Relaxed structures from a DFT study of the reaction HfCp(NMe2)3 → Hf(C5H5)(NMe2)2* + NMe2* (dissociative adsorption) on bare TiN(100)

They can include metastable forms and reference structures, such as a clean host or a free molecule. Learned potentials proposed many of the starting structures, and made any amorphous part.

A slab (52 N and 52 Ti atoms), relaxed in r2SCAN+rVV10 with the first 52 atoms held:
104
Lattice="10.77 0 0 0 10.77 0 0 0 25" pbc="T T F"
N 0 0 6
Ti 2.071 0.414 6
N 4.142 0.828 6
Ti 6.213 1.243 6
N 8.285 1.657 6
Ti 10.356 2.071 6
N 1.657 2.485 6
Ti 3.728 2.9 6
N 5.799 3.314 6
Ti 7.87 3.728 6
N 9.941 4.142 6
Ti 1.243 4.557 6
N 3.314 4.971 6
Ti 5.385 5.385 6
N 7.456 5.799 6
Ti 9.527 6.213 6
N 0.828 6.628 6
Ti 2.9 7.042 6
N 4.971 7.456 6
Ti 7.042 7.87 6
N 9.113 8.285 6
Ti 0.414 8.699 6
N 2.485 9.113 6
Ti 4.557 9.527 6
N 6.628 9.941 6
Ti 8.699 10.356 6
Ti 0 0 8.112
N 2.071 0.414 8.112
Ti 4.142 0.828 8.112
N 6.213 1.243 8.112
Ti 8.285 1.657 8.112
N 10.356 2.071 8.112
Ti 1.657 2.485 8.112
N 3.728 2.9 8.112
Ti 5.799 3.314 8.112
N 7.87 3.728 8.112
Ti 9.941 4.142 8.112
N 1.243 4.557 8.112
Ti 3.314 4.971 8.112
N 5.385 5.385 8.112
Ti 7.456 5.799 8.112
N 9.527 6.213 8.112
Ti 0.828 6.628 8.112
N 2.9 7.042 8.112
Ti 4.971 7.456 8.112
N 7.042 7.87 8.112
Ti 9.113 8.285 8.112
N 0.414 8.699 8.112
Ti 2.485 9.113 8.112
N 4.557 9.527 8.112
Ti 6.628 9.941 8.112
N 8.699 10.356 8.112
N 0 -0.001 10.241
Ti 2.071 0.415 10.227
N 4.142 0.828 10.242
Ti 6.213 1.242 10.228
N 8.284 1.657 10.241
Ti 10.356 2.07 10.228
N 1.657 2.485 10.242
Ti 3.728 2.899 10.228
N 5.799 3.314 10.242
Ti 7.87 3.729 10.227
N 9.942 4.142 10.241
Ti 1.244 4.556 10.227
N 3.315 4.97 10.241
Ti 5.386 5.385 10.228
N 7.457 5.799 10.242
Ti 9.527 6.213 10.227
N 0.828 6.627 10.242
Ti 2.899 7.041 10.228
N 4.971 7.456 10.241
Ti 7.042 7.87 10.227
N 9.113 8.285 10.242
Ti 0.415 8.698 10.227
N 2.486 9.113 10.242
Ti 4.557 9.527 10.227
N 6.628 9.941 10.241
Ti 8.699 10.356 10.227
Ti 4.143 0.828 12.238
Ti 8.285 1.658 12.237
Ti 1.657 2.484 12.237
Ti 5.799 3.314 12.237
Ti 9.942 4.143 12.237
Ti 3.314 4.971 12.238
Ti 7.456 5.799 12.238
Ti 0.828 6.628 12.237
Ti 4.971 7.456 12.237
Ti 9.113 8.283 12.237
Ti 2.486 9.113 12.237
Ti 6.628 9.942 12.237
Ti 0 10.768 12.237
N 2.071 0.414 12.392
N 6.214 1.242 12.393
N 10.356 2.071 12.392
N 3.728 2.899 12.392
N 7.87 3.728 12.392
N 1.243 4.556 12.391
N 5.385 5.385 12.392
N 9.527 6.213 12.392
N 2.9 7.042 12.392
N 7.042 7.87 12.392
N 0.414 8.699 12.392
N 4.557 9.527 12.392
N 8.699 10.356 12.391

A slab (11 C, 23 H, 1 Hf, 55 N and 52 Ti atoms), relaxed in r2SCAN+rVV10 with the first 52 atoms held:
142
Lattice="10.77 0 0 0 10.77 0 0 0 25" pbc="T T F"
N 0 0 6
Ti 2.071 0.414 6
N 4.142 0.828 6
Ti 6.213 1.243 6
N 8.285 1.657 6
Ti 10.356 2.071 6
N 1.657 2.485 6
Ti 3.728 2.9 6
N 5.799 3.314 6
Ti 7.87 3.728 6
N 9.941 4.142 6
Ti 1.243 4.557 6
N 3.314 4.971 6
Ti 5.385 5.385 6
N 7.456 5.799 6
Ti 9.527 6.213 6
N 0.828 6.628 6
Ti 2.9 7.042 6
N 4.971 7.456 6
Ti 7.042 7.87 6
N 9.113 8.285 6
Ti 0.414 8.699 6
N 2.485 9.113 6
Ti 4.557 9.527 6
N 6.628 9.941 6
Ti 8.699 10.356 6
Ti 0 0 8.112
N 2.071 0.414 8.112
Ti 4.142 0.828 8.112
N 6.213 1.243 8.112
Ti 8.285 1.657 8.112
N 10.356 2.071 8.112
Ti 1.657 2.485 8.112
N 3.728 2.9 8.112
Ti 5.799 3.314 8.112
N 7.87 3.728 8.112
Ti 9.941 4.142 8.112
N 1.243 4.557 8.112
Ti 3.314 4.971 8.112
N 5.385 5.385 8.112
Ti 7.456 5.799 8.112
N 9.527 6.213 8.112
Ti 0.828 6.628 8.112
N 2.9 7.042 8.112
Ti 4.971 7.456 8.112
N 7.042 7.87 8.112
Ti 9.113 8.285 8.112
N 0.414 8.699 8.112
Ti 2.485 9.113 8.112
N 4.557 9.527 8.112
Ti 6.628 9.941 8.112
N 8.699 10.356 8.112
N 0.001 0.004 10.238
Ti 2.091 0.431 10.231
N 8.28 1.657 10.239
Ti 10.367 2.074 10.234
Ti 7.844 3.72 10.224
N 9.941 4.142 10.232
Ti 1.263 4.548 10.214
N 3.321 4.959 10.25
Ti 5.379 5.354 10.225
N 7.452 5.799 10.227
Ti 9.527 6.216 10.22
N 0.829 6.627 10.232
Ti 2.9 7.032 10.232
N 4.968 7.454 10.235
Ti 7.038 7.87 10.223
N 9.11 8.288 10.236
Ti 0.412 8.705 10.22
N 2.484 9.115 10.23
Ti 4.551 9.556 10.224
N 6.622 9.948 10.236
Ti 8.686 10.361 10.226
N 4.141 0.831 10.265
Ti 6.184 1.262 10.26
N 1.67 2.485 10.252
N 5.798 3.311 10.265
Ti 3.75 2.883 10.371
Ti 8.295 1.656 12.233
Ti 9.94 4.155 12.211
Ti 7.46 5.82 12.221
Ti 0.815 6.634 12.22
Ti 4.968 7.456 12.212
Ti 9.111 8.289 12.231
Ti 2.47 9.1 12.224
Ti 6.636 9.932 12.232
Ti 10.759 10.766 12.225
N 2.054 0.401 12.343
Ti 1.652 2.487 12.276
N 7.893 3.746 12.32
N 1.228 4.568 12.333
Ti 3.31 4.976 12.273
N 5.387 5.403 12.338
N 4.549 9.5 12.319
Ti 4.129 0.797 12.393
N 6.233 1.232 12.393
N 10.355 2.08 12.402
Ti 5.822 3.338 12.393
N 9.526 6.218 12.388
N 2.893 7.038 12.4
N 7.035 7.873 12.394
N 0.407 8.701 12.389
N 8.699 10.357 12.395
N 3.743 2.889 12.594
H 0.972 3.087 14.399
H 2.478 5.352 14.41
H 7.289 5.295 14.531
H 2.918 9.44 14.529
H 8.204 3.21 14.616
H 5.201 9.43 14.596
N 4.075 0.443 14.704
N 6.119 3.53 14.704
H 6.174 0.136 14.767
H 1.977 0.165 14.779
H 7.238 1.727 14.756
H 5.544 5.567 14.781
C 6.38 4.926 15.05
C 2.896 10.421 15.049
Hf 4.196 2.582 15.137
C 7.319 2.764 15.086
C 1.748 3.348 15.111
C 2.533 4.533 15.118
C 5.253 10.413 15.082
H 6.607 5.057 16.115
H 2.863 10.161 16.114
H 7.483 2.751 16.165
H 5.322 10.251 16.159
C 1.937 2.697 16.358
C 3.201 4.602 16.368
H 1.473 1.773 16.668
H 3.871 5.386 16.688
N 5.098 1.985 16.973
C 2.808 3.486 17.131
H 3.873 0.295 17.316
H 6.167 3.778 17.315
C 4.54 0.971 17.84
C 5.806 2.9 17.841
H 3.142 3.259 18.13
H 5.327 0.366 18.319
H 6.67 2.418 18.326
H 3.956 1.413 18.669
H 5.164 3.265 18.666

A slab (11 C, 23 H, 1 Hf, 55 N and 52 Ti atoms), relaxed in r2SCAN+rVV10 with the first 52 atoms held:
142
Lattice="10.77 0 0 0 10.77 0 0 0 25" pbc="T T F"
N 0 0 6
Ti 2.071 0.414 6
N 4.142 0.828 6
Ti 6.213 1.243 6
N 8.285 1.657 6
Ti 10.356 2.071 6
N 1.657 2.485 6
Ti 3.728 2.9 6
N 5.799 3.314 6
Ti 7.87 3.728 6
N 9.941 4.142 6
Ti 1.243 4.557 6
N 3.314 4.971 6
Ti 5.385 5.385 6
N 7.456 5.799 6
Ti 9.527 6.213 6
N 0.828 6.628 6
Ti 2.9 7.042 6
N 4.971 7.456 6
Ti 7.042 7.87 6
N 9.113 8.285 6
Ti 0.414 8.699 6
N 2.485 9.113 6
Ti 4.557 9.527 6
N 6.628 9.941 6
Ti 8.699 10.356 6
Ti 0 0 8.112
N 2.071 0.414 8.112
Ti 4.142 0.828 8.112
N 6.213 1.243 8.112
Ti 8.285 1.657 8.112
N 10.356 2.071 8.112
Ti 1.657 2.485 8.112
N 3.728 2.9 8.112
Ti 5.799 3.314 8.112
N 7.87 3.728 8.112
Ti 9.941 4.142 8.112
N 1.243 4.557 8.112
Ti 3.314 4.971 8.112
N 5.385 5.385 8.112
Ti 7.456 5.799 8.112
N 9.527 6.213 8.112
Ti 0.828 6.628 8.112
N 2.9 7.042 8.112
Ti 4.971 7.456 8.112
N 7.042 7.87 8.112
Ti 9.113 8.285 8.112
N 0.414 8.699 8.112
Ti 2.485 9.113 8.112
N 4.557 9.527 8.112
Ti 6.628 9.941 8.112
N 8.699 10.356 8.112
N 10.768 0.008 10.23
Ti 2.064 0.42 10.224
N 4.146 0.835 10.236
Ti 10.322 2.093 10.245
N 1.655 2.487 10.236
Ti 3.76 2.906 10.231
Ti 1.215 4.549 10.23
N 3.312 4.97 10.23
Ti 5.406 5.359 10.215
Ti 9.524 6.175 10.214
N 0.826 6.625 10.228
Ti 2.902 7.045 10.217
N 4.972 7.455 10.232
Ti 7.041 7.865 10.224
N 9.112 8.283 10.23
Ti 0.415 8.698 10.219
N 2.486 9.117 10.234
Ti 4.556 9.539 10.219
N 6.626 9.948 10.229
Ti 8.693 10.385 10.22
Ti 6.231 1.275 10.25
N 8.282 1.658 10.259
N 5.81 3.315 10.268
N 9.932 4.136 10.267
N 7.46 5.785 10.264
Ti 7.875 3.701 10.417
Ti 4.132 0.825 12.224
Ti 1.663 2.489 12.218
Ti 3.307 4.986 12.211
Ti 0.832 6.645 12.216
Ti 4.96 7.465 12.217
Ti 9.119 8.286 12.205
Ti 2.489 9.114 12.23
Ti 6.614 9.915 12.221
Ti 0.024 10.756 12.221
N 5.375 5.406 12.311
Ti 7.446 5.847 12.266
N 9.528 6.233 12.312
N 8.706 10.32 12.305
N 2.075 0.418 12.395
N 6.197 1.222 12.377
Ti 8.295 1.594 12.377
N 10.379 2.061 12.375
N 3.71 2.911 12.36
Ti 5.775 3.331 12.404
Ti 9.957 4.164 12.402
N 1.255 4.574 12.357
N 2.901 7.048 12.388
N 7.042 7.865 12.411
N 0.414 8.698 12.393
N 4.551 9.528 12.39
N 7.871 3.72 12.711
H 7.61 10.015 14.517
H 9.842 10.464 14.503
N 8.378 1.204 14.626
H 4.165 5.016 14.597
H 0.026 6.332 14.619
H 4.948 1.545 14.7
H 0.648 2.836 14.668
N 5.692 3.532 14.661
N 9.956 4.375 14.66
H 6.381 0.499 14.816
H 10.492 1.324 14.808
H 5.8 5.648 14.802
H 9.042 6.285 14.81
H 3.732 2.792 14.906
H 1.279 4.454 14.915
C 7.398 0.195 15.039
C 9.673 0.65 15.03
Hf 7.955 3.295 14.966
C 5.141 4.821 15.078
C 9.966 5.774 15.089
C 4.76 2.513 15.165
C 0.441 3.79 15.156
H 9.691 0.408 16.098
H 7.478 10.743 16.109
H 0.45 3.615 16.239
H 4.952 4.874 16.156
H 10.109 5.884 16.17
H 4.808 2.374 16.252
C 7.712 4.586 17.201
H 7.519 5.648 17.155
C 6.746 3.56 17.323
C 8.977 3.964 17.319
C 7.4 2.329 17.423
C 8.795 2.582 17.423
H 5.683 3.7 17.366
H 9.924 4.468 17.363
H 6.917 1.372 17.537
H 9.582 1.855 17.539

A slab (11 C, 23 H, 1 Hf, 55 N and 52 Ti atoms), relaxed in r2SCAN+rVV10 with the first 52 atoms held:
142
Lattice="10.77 0 0 0 10.77 0 0 0 25" pbc="T T F"
N 0 0 6
Ti 2.071 0.414 6
N 4.142 0.828 6
Ti 6.213 1.243 6
N 8.285 1.657 6
Ti 10.356 2.071 6
N 1.657 2.485 6
Ti 3.728 2.9 6
N 5.799 3.314 6
Ti 7.87 3.728 6
N 9.941 4.142 6
Ti 1.243 4.557 6
N 3.314 4.971 6
Ti 5.385 5.385 6
N 7.456 5.799 6
Ti 9.527 6.213 6
N 0.828 6.628 6
Ti 2.9 7.042 6
N 4.971 7.456 6
Ti 7.042 7.87 6
N 9.113 8.285 6
Ti 0.414 8.699 6
N 2.485 9.113 6
Ti 4.557 9.527 6
N 6.628 9.941 6
Ti 8.699 10.356 6
Ti 0 0 8.112
N 2.071 0.414 8.112
Ti 4.142 0.828 8.112
N 6.213 1.243 8.112
Ti 8.285 1.657 8.112
N 10.356 2.071 8.112
Ti 1.657 2.485 8.112
N 3.728 2.9 8.112
Ti 5.799 3.314 8.112
N 7.87 3.728 8.112
Ti 9.941 4.142 8.112
N 1.243 4.557 8.112
Ti 3.314 4.971 8.112
N 5.385 5.385 8.112
Ti 7.456 5.799 8.112
N 9.527 6.213 8.112
Ti 0.828 6.628 8.112
N 2.9 7.042 8.112
Ti 4.971 7.456 8.112
N 7.042 7.87 8.112
Ti 9.113 8.285 8.112
N 0.414 8.699 8.112
Ti 2.485 9.113 8.112
N 4.557 9.527 8.112
Ti 6.628 9.941 8.112
N 8.699 10.356 8.112
N 10.768 0.002 10.236
Ti 2.07 0.418 10.219
N 4.141 0.83 10.23
Ti 6.208 1.273 10.228
N 8.28 1.663 10.238
Ti 10.344 2.074 10.222
N 1.658 2.488 10.236
Ti 3.747 2.917 10.227
N 9.937 4.142 10.241
Ti 1.254 4.56 10.231
Ti 9.502 6.207 10.229
N 0.828 6.627 10.236
Ti 2.919 7.033 10.216
Ti 7.038 7.84 10.222
N 9.11 8.283 10.227
Ti 0.415 8.7 10.221
N 2.486 9.111 10.235
Ti 4.556 9.52 10.229
N 6.626 9.942 10.235
Ti 8.697 10.353 10.22
N 5.798 3.317 10.258
Ti 7.84 3.749 10.258
N 3.326 4.972 10.252
N 7.454 5.797 10.258
N 4.977 7.445 10.252
Ti 5.406 5.367 10.395
Ti 0.001 0.003 12.231
Ti 4.124 0.812 12.225
Ti 8.298 1.647 12.231
Ti 1.646 2.478 12.221
Ti 9.956 4.138 12.233
Ti 0.825 6.639 12.22
Ti 9.117 8.307 12.222
Ti 2.471 9.116 12.225
Ti 6.628 9.949 12.213
N 6.211 1.215 12.338
N 3.709 2.887 12.331
Ti 3.291 4.97 12.275
N 9.552 6.228 12.34
N 2.887 7.053 12.34
Ti 4.963 7.485 12.267
N 7.042 7.891 12.328
N 2.064 0.415 12.388
N 10.357 2.07 12.391
Ti 5.79 3.262 12.378
N 7.893 3.715 12.396
N 1.241 4.559 12.396
Ti 7.499 5.824 12.381
N 0.414 8.704 12.386
N 4.552 9.524 12.396
N 8.695 10.358 12.392
N 5.391 5.382 12.618
H 2.693 5.431 14.41
H 4.494 1.21 14.53
H 4.154 7.725 14.491
H 8.854 7.829 14.487
N 5.666 2.978 14.669
N 7.703 6.048 14.663
H 6.805 1.203 14.786
H 3.565 2.717 14.775
H 7.762 2.689 14.807
H 8.798 4.236 14.801
H 9.783 5.704 14.836
H 7.119 8.084 14.823
Hf 5.747 5.125 14.942
C 4.485 2.199 15.034
C 7.968 7.437 15.031
C 6.836 2.235 15.161
C 8.836 5.26 15.174
C 3.334 5.756 15.228
C 4.092 6.983 15.282
H 4.467 1.955 16.102
H 8.248 7.532 16.085
H 6.871 2.202 16.254
H 8.844 5.224 16.267
C 3.059 5.382 16.566
C 4.243 7.315 16.649
H 2.519 4.493 16.864
N 6.218 4.83 16.953
H 4.789 8.17 17.024
H 7.167 6.696 17.243
H 5.164 3.035 17.308
C 3.593 6.349 17.424
C 5.713 3.805 17.839
C 6.85 5.82 17.8
H 7.724 5.409 18.331
H 6.525 3.321 18.406
H 3.578 6.312 18.504
H 5.022 4.237 18.582
H 6.149 6.175 18.572

A slab (11 C, 23 H, 1 Hf, 55 N and 52 Ti atoms), relaxed in r2SCAN+rVV10 with the first 52 atoms held:
142
Lattice="10.77 0 0 0 10.77 0 0 0 25" pbc="T T F"
N 0 0 6
Ti 2.071 0.414 6
N 4.142 0.828 6
Ti 6.214 1.243 6
N 8.285 1.657 6
Ti 10.356 2.071 6
N 1.657 2.485 6
Ti 3.728 2.9 6
N 5.799 3.314 6
Ti 7.87 3.728 6
N 9.942 4.142 6
Ti 1.243 4.557 6
N 3.314 4.971 6
Ti 5.385 5.385 6
N 7.456 5.799 6
Ti 9.527 6.214 6
N 0.828 6.628 6
Ti 2.9 7.042 6
N 4.971 7.456 6
Ti 7.042 7.87 6
N 9.113 8.285 6
Ti 0.414 8.699 6
N 2.485 9.113 6
Ti 4.557 9.527 6
N 6.628 9.942 6
Ti 8.699 10.356 6
Ti 0 0 8.112
N 2.071 0.414 8.112
Ti 4.142 0.828 8.112
N 6.214 1.243 8.112
Ti 8.285 1.657 8.112
N 10.356 2.071 8.112
Ti 1.657 2.485 8.112
N 3.728 2.9 8.112
Ti 5.799 3.314 8.112
N 7.87 3.728 8.112
Ti 9.942 4.142 8.112
N 1.243 4.557 8.112
Ti 3.314 4.971 8.112
N 5.385 5.385 8.112
Ti 7.456 5.799 8.112
N 9.527 6.214 8.112
Ti 0.828 6.628 8.112
N 2.9 7.042 8.112
Ti 4.971 7.456 8.112
N 7.042 7.87 8.112
Ti 9.113 8.285 8.112
N 0.414 8.699 8.112
Ti 2.485 9.113 8.112
N 4.557 9.527 8.112
Ti 6.628 9.942 8.112
N 8.699 10.356 8.112
Ti 2.073 0.418 10.217
N 4.143 0.826 10.232
Ti 6.212 1.237 10.225
N 8.283 1.656 10.229
Ti 10.357 2.069 10.219
N 1.657 2.49 10.234
Ti 3.728 2.911 10.219
N 5.797 3.321 10.229
Ti 7.863 3.759 10.22
N 9.94 4.149 10.229
Ti 1.237 4.563 10.224
N 3.319 4.976 10.235
Ti 9.495 6.235 10.245
N 0.827 6.629 10.236
Ti 2.93 7.047 10.231
Ti 0.387 8.69 10.23
N 2.484 9.112 10.23
Ti 4.578 9.502 10.216
Ti 8.696 10.317 10.214
N 10.768 10.767 10.228
Ti 5.404 5.418 10.252
N 7.455 5.801 10.257
N 4.981 7.457 10.268
N 9.104 8.278 10.267
N 6.633 9.927 10.263
Ti 7.047 7.844 10.414
Ti 0.003 0.017 12.215
Ti 4.132 0.836 12.217
Ti 8.29 1.659 12.205
Ti 1.661 2.485 12.229
Ti 5.784 3.287 12.221
Ti 9.966 4.129 12.221
Ti 3.305 4.967 12.224
Ti 0.835 6.631 12.218
Ti 2.478 9.129 12.211
N 7.879 3.693 12.305
N 4.547 9.548 12.313
Ti 6.619 9.989 12.265
N 8.699 10.375 12.31
N 2.072 0.421 12.387
N 6.215 1.237 12.411
N 10.356 2.071 12.392
N 3.723 2.9 12.39
N 1.247 4.56 12.395
N 5.369 5.364 12.377
Ti 7.467 5.734 12.375
N 9.551 6.203 12.376
N 2.883 7.053 12.361
Ti 4.946 7.475 12.403
Ti 9.131 8.305 12.402
N 0.427 8.715 12.358
N 7.042 7.863 12.71
H 6.774 3.389 14.509
H 9.01 3.832 14.511
N 7.548 5.345 14.626
H 3.343 9.157 14.609
H 9.958 10.482 14.607
H 4.112 5.688 14.679
H 10.585 6.981 14.686
N 4.868 7.671 14.661
N 9.125 8.522 14.661
H 5.55 4.645 14.822
H 9.663 5.462 14.807
H 4.979 9.786 14.808
H 8.206 10.43 14.805
H 2.906 6.939 14.917
H 0.449 8.602 14.909
C 6.566 4.337 15.037
C 8.843 4.791 15.033
Hf 7.13 7.435 14.966
C 4.32 8.959 15.085
C 9.133 9.923 15.083
C 3.935 6.651 15.162
C 10.38 7.942 15.161
H 6.651 4.108 16.106
H 8.859 4.555 16.103
H 3.993 6.493 16.245
H 10.392 7.783 16.246
H 4.14 9.009 16.165
H 9.28 10.039 16.162
C 6.874 8.727 17.204
H 6.66 9.785 17.16
C 5.927 7.683 17.321
C 8.149 8.13 17.325
C 6.606 6.464 17.421
C 7.995 6.744 17.423
H 4.861 7.802 17.366
H 9.086 8.652 17.369
H 6.141 5.498 17.535
H 8.797 6.033 17.537

A slab (11 C, 23 H, 1 Hf, 55 N and 52 Ti atoms), relaxed in r2SCAN+rVV10 with the first 52 atoms held:
142
Lattice="10.77 0 0 0 10.77 0 0 0 25" pbc="T T F"
N 0 0 6
Ti 2.071 0.414 6
N 4.142 0.828 6
Ti 6.213 1.243 6
N 8.285 1.657 6
Ti 10.356 2.071 6
N 1.657 2.485 6
Ti 3.728 2.9 6
N 5.799 3.314 6
Ti 7.87 3.728 6
N 9.941 4.142 6
Ti 1.243 4.557 6
N 3.314 4.971 6
Ti 5.385 5.385 6
N 7.456 5.799 6
Ti 9.527 6.213 6
N 0.828 6.628 6
Ti 2.9 7.042 6
N 4.971 7.456 6
Ti 7.042 7.87 6
N 9.113 8.285 6
Ti 0.414 8.699 6
N 2.485 9.113 6
Ti 4.557 9.527 6
N 6.628 9.941 6
Ti 8.699 10.356 6
Ti 0 0 8.112
N 2.071 0.414 8.112
Ti 4.142 0.828 8.112
N 6.213 1.243 8.112
Ti 8.285 1.657 8.112
N 10.356 2.071 8.112
Ti 1.657 2.485 8.112
N 3.728 2.9 8.112
Ti 5.799 3.314 8.112
N 7.87 3.728 8.112
Ti 9.941 4.142 8.112
N 1.243 4.557 8.112
Ti 3.314 4.971 8.112
N 5.385 5.385 8.112
Ti 7.456 5.799 8.112
N 9.527 6.213 8.112
Ti 0.828 6.628 8.112
N 2.9 7.042 8.112
Ti 4.971 7.456 8.112
N 7.042 7.87 8.112
Ti 9.113 8.285 8.112
N 0.414 8.699 8.112
Ti 2.485 9.113 8.112
N 4.557 9.527 8.112
Ti 6.628 9.941 8.112
N 8.699 10.356 8.112
N -0.001 0.01 10.228
Ti 2.066 0.441 10.196
N 4.146 0.829 10.226
Ti 6.216 1.255 10.213
N 8.293 1.671 10.245
Ti 3.691 2.895 10.218
N 5.8 3.314 10.235
Ti 7.904 3.758 10.25
Ti 1.21 4.533 10.233
N 3.31 4.967 10.235
Ti 5.412 5.386 10.224
N 7.458 5.801 10.238
Ti 2.893 7.03 10.219
N 4.971 7.455 10.226
Ti 7.059 7.855 10.239
Ti 0.406 8.692 10.221
N 2.484 9.115 10.23
Ti 4.561 9.527 10.216
N 6.631 9.944 10.233
Ti 8.703 10.36 10.222
Ti 10.381 2.107 10.251
N 1.656 2.488 10.268
N 9.943 4.147 10.282
N 0.817 6.621 10.26
N 9.114 8.279 10.256
Ti 9.509 6.202 10.408
Ti 0.02 0.013 12.214
Ti 4.162 0.819 12.215
Ti 8.278 1.658 12.229
Ti 5.789 3.287 12.217
Ti 3.314 4.962 12.215
Ti 4.943 7.476 12.221
Ti 2.493 9.122 12.212
Ti 6.612 9.958 12.22
N 2.092 0.381 12.27
N 5.338 5.372 12.331
Ti 7.35 5.781 12.335
Ti 0.899 6.665 12.254
Ti 9.108 8.379 12.278
N 6.215 1.246 12.39
N 10.364 2.059 12.388
N 3.741 2.894 12.353
N 7.859 3.718 12.391
Ti 9.988 4.13 12.445
N 1.262 4.559 12.36
N 2.9 7.044 12.402
N 7.02 7.897 12.359
N 0.431 8.725 12.378
N 4.559 9.534 12.391
N 8.695 10.378 12.389
Ti 1.695 2.433 12.503
N 9.507 6.246 12.528
N 1.86 1.976 14.49
H 9.665 9.502 14.542
H 0.199 0.695 14.578
N 7.064 5.819 14.609
Hf 9.157 6.309 14.617
H 6.152 7.727 14.602
H 5.028 6.345 14.698
H 7.386 3.739 14.824
H 5.689 4.236 14.81
N 10.137 4.397 14.77
H 1.042 5.728 14.849
H 1.776 10.64 14.775
H 1.432 4.005 14.936
C 1.212 0.801 14.998
H 3.847 1.382 15.003
H 8.931 2.671 15.039
H 3.555 3.127 14.951
C 6.005 6.736 15.028
C 3.09 2.174 15.213
C 6.701 4.51 15.156
C 0.716 4.761 15.254
C 9.584 8.704 15.265
H 0.913 7.979 15.464
C 9.694 3.248 15.567
H 10.538 2.583 15.739
C 10.653 7.919 15.783
H 7.447 8.815 15.836
C 8.418 8.375 15.992
H 1.083 0.829 16.094
H 5.957 6.829 16.122
H 2.929 2.155 16.303
H 6.667 4.521 16.255
H 0.736 4.829 16.347
H 9.286 3.547 16.544
C 10.126 7.106 16.819
C 8.745 7.381 16.938
H 10.682 6.411 17.428
H 8.063 6.91 17.63

A slab (11 C, 23 H, 1 Hf, 55 N and 52 Ti atoms), relaxed in r2SCAN+rVV10 with the first 52 atoms held:
142
Lattice="10.77 0 0 0 10.77 0 0 0 25" pbc="T T F"
N 0 0 6
Ti 2.071 0.414 6
N 4.142 0.828 6
Ti 6.213 1.243 6
N 8.285 1.657 6
Ti 10.356 2.071 6
N 1.657 2.485 6
Ti 3.728 2.9 6
N 5.799 3.314 6
Ti 7.87 3.728 6
N 9.941 4.142 6
Ti 1.243 4.557 6
N 3.314 4.971 6
Ti 5.385 5.385 6
N 7.456 5.799 6
Ti 9.527 6.213 6
N 0.828 6.628 6
Ti 2.9 7.042 6
N 4.971 7.456 6
Ti 7.042 7.87 6
N 9.113 8.285 6
Ti 0.414 8.699 6
N 2.485 9.113 6
Ti 4.557 9.527 6
N 6.628 9.941 6
Ti 8.699 10.356 6
Ti 0 0 8.112
N 2.071 0.414 8.112
Ti 4.142 0.828 8.112
N 6.213 1.243 8.112
Ti 8.285 1.657 8.112
N 10.356 2.071 8.112
Ti 1.657 2.485 8.112
N 3.728 2.9 8.112
Ti 5.799 3.314 8.112
N 7.87 3.728 8.112
Ti 9.941 4.142 8.112
N 1.243 4.557 8.112
Ti 3.314 4.971 8.112
N 5.385 5.385 8.112
Ti 7.456 5.799 8.112
N 9.527 6.213 8.112
Ti 0.828 6.628 8.112
N 2.9 7.042 8.112
Ti 4.971 7.456 8.112
N 7.042 7.87 8.112
Ti 9.113 8.285 8.112
N 0.414 8.699 8.112
Ti 2.485 9.113 8.112
N 4.557 9.527 8.112
Ti 6.628 9.941 8.112
N 8.699 10.356 8.112
N 10.766 0.002 10.228
Ti 2.068 0.446 10.223
N 4.14 0.835 10.236
Ti 6.205 1.25 10.216
N 8.281 1.666 10.236
Ti 10.368 2.089 10.225
N 1.651 2.487 10.249
N 5.793 3.315 10.242
Ti 7.867 3.765 10.228
N 3.322 4.97 10.247
Ti 5.393 5.385 10.234
Ti 9.511 6.204 10.225
Ti 2.903 7.009 10.218
N 4.969 7.455 10.227
Ti 7.05 7.838 10.219
N 9.113 8.283 10.231
Ti 0.413 8.689 10.225
N 2.485 9.114 10.232
Ti 4.559 9.523 10.218
N 6.626 9.937 10.233
Ti 8.691 10.354 10.217
Ti 3.695 2.923 10.259
N 9.949 4.146 10.262
N 7.455 5.8 10.262
N 0.83 6.615 10.262
Ti 1.26 4.542 10.399
Ti 4.159 0.821 12.226
Ti 8.275 1.636 12.218
Ti 5.82 3.308 12.228
Ti 4.971 7.477 12.22
Ti 9.099 8.29 12.219
Ti 2.492 9.127 12.21
Ti 6.622 9.952 12.221
Ti 10.746 10.745 12.217
N 2.067 0.38 12.341
N 10.331 2.057 12.333
Ti 9.868 4.145 12.264
N 5.405 5.391 12.319
N 9.526 6.232 12.34
Ti 0.829 6.702 12.268
N 2.9 7.063 12.333
N 7.034 7.891 12.347
N 6.213 1.241 12.39
Ti 1.638 2.401 12.368
N 3.749 2.884 12.406
N 7.869 3.727 12.405
Ti 3.374 4.984 12.355
N 0.409 8.702 12.404
N 4.553 9.532 12.394
N 8.688 10.358 12.392
N 1.237 4.554 12.537
Ti 7.429 5.838 12.556
Hf 1.537 4.401 14.623
N 3.487 5.221 14.619
N 7.412 5.989 14.558
H 5.087 6.604 14.587
H 3.441 7.321 14.642
H 0.178 0.521 14.728
H 3.552 1.638 14.747
N 1.499 2.183 14.653
H 8.034 8 14.682
H 10.154 2.103 14.816
H 9.307 5.26 14.76
H 0.254 7.296 14.771
H 2.411 0.294 14.87
H 6.852 4.002 14.93
H 4.732 3.514 15.021
C 4.068 6.505 14.997
C 0.27 1.55 15.126
C 2.586 1.337 15.159
C 7.662 7.191 15.318
C 10.202 5.295 15.372
C 0.343 6.397 15.372
C 3.963 4.146 15.476
C 7.069 4.927 15.469
H 3.147 3.438 15.745
H 6.747 7.571 15.809
H 6.202 5.188 16.09
H 4.164 6.591 16.088
H 8.399 7.023 16.119
H 0.272 1.45 16.222
H 7.882 4.711 16.182
H 2.653 1.371 16.259
C 10.586 4.426 16.424
H 4.315 4.52 16.441
C 1.282 6.179 16.41
H 10.09 3.508 16.695
H 2.097 6.834 16.669
C 0.962 4.963 17.053
H 1.502 4.521 17.879
